Relaxed structures: Si0.75Ge0.25/Si0.25Ge0.75 on Si0.75Ge0.25(001)

Each layer is strained to the substrate's lattice, and an alloy is one quasirandom cell.

A superlattice of the two layers (Ge49Si47), relaxed in r2SCAN:
96
Lattice="7.7584 0 0 0 7.7584 0 0 0 33.4276" pbc="T T T"
Si -0.001 0.003 0.729
Si 3.879 0.018 0.69
Si 0.025 3.879 0.698
Si 3.853 3.862 0.669
Si 5.802 0.022 2.047
Ge 5.81 3.855 2.038
Si 1.948 3.885 2.054
Si 1.955 7.754 2.052
Si 1.97 1.937 3.389
Si 5.786 1.918 3.418
Si 1.948 5.822 3.415
Ge 5.81 5.841 3.445
Ge 0.003 1.932 4.749
Si 3.873 1.956 4.777
Si 0.032 5.827 4.78
Si 3.846 5.802 4.807
Si 3.854 3.872 6.149
Ge 3.875 0.007 6.177
Ge 0.026 3.898 6.167
Ge 0.004 7.74 6.196
Si 1.968 3.855 7.544
Si 1.944 0.025 7.567
Ge 5.789 3.883 7.562
Si 5.814 7.756 7.584
Si 1.944 1.94 8.912
Si 5.816 1.92 8.94
Ge 1.947 5.819 8.918
Si 5.812 5.84 8.947
Si 0.012 1.938 10.269
Si 3.869 1.933 10.276
Si 3.895 5.827 10.303
Si 7.743 5.822 10.296
Si 0.006 0.009 11.639
Si 3.873 0.005 11.64
Si 0.025 3.873 11.616
Si 3.855 3.876 11.614
Si 1.943 -0.001 12.997
Si 5.815 0.026 12.972
Si 1.942 3.881 12.99
Ge 5.817 3.853 12.973
Si 1.966 1.94 14.337
Si 5.791 1.914 14.353
Si 1.936 5.82 14.352
Ge 5.823 5.846 14.37
Si 3.879 1.935 15.708
Ge 7.757 1.932 15.701
Si 0.028 5.826 15.731
Si 3.852 5.823 15.72
Ge 0 3.896 17.12
Ge 3.88 3.88 17.1
Ge 0.004 7.741 17.143
Ge 3.876 7.756 17.111
Ge 1.948 0.01 18.57
Ge 1.94 3.869 18.552
Ge 5.818 3.903 18.564
Ge 5.81 7.733 18.584
Ge 1.963 1.946 20.018
Ge 5.796 1.95 20.005
Ge 1.937 5.813 19.979
Si 5.82 5.808 19.983
Ge 7.754 1.944 21.448
Si 3.883 1.971 21.418
Ge 3.902 5.784 21.385
Ge 7.734 5.811 21.407
Ge 3.889 0.016 22.774
Si 0.015 3.893 22.827
Si 3.863 3.862 22.8
Si 7.748 7.743 22.805
Si 1.946 3.885 24.164
Ge 5.811 3.907 24.193
Ge 5.837 7.727 24.217
Ge 1.921 7.751 24.185
Ge 5.822 1.944 25.611
Ge 1.936 1.971 25.587
Ge 1.967 5.786 25.606
Si 5.794 5.811 25.628
Ge 0 1.949 27.041
Ge 3.879 1.945 27.035
Si 3.903 5.812 27.005
Ge 7.736 5.809 27.012
Ge 3.89 3.916 28.444
Ge 3.886 7.721 28.429
Ge 7.75 3.885 28.477
Ge 7.754 7.753 28.46
Ge 1.948 3.887 29.885
Ge 5.812 3.907 29.921
Ge 5.811 7.733 29.909
Ge 1.95 7.753 29.873
Ge 1.974 1.934 31.317
Ge 5.786 1.938 31.341
Ge 1.937 5.827 31.317
Si 5.821 5.823 31.325
Ge 0.011 1.932 32.749
Ge 3.903 5.822 32.732
Ge 7.735 5.827 32.748
Si 3.869 1.936 32.754
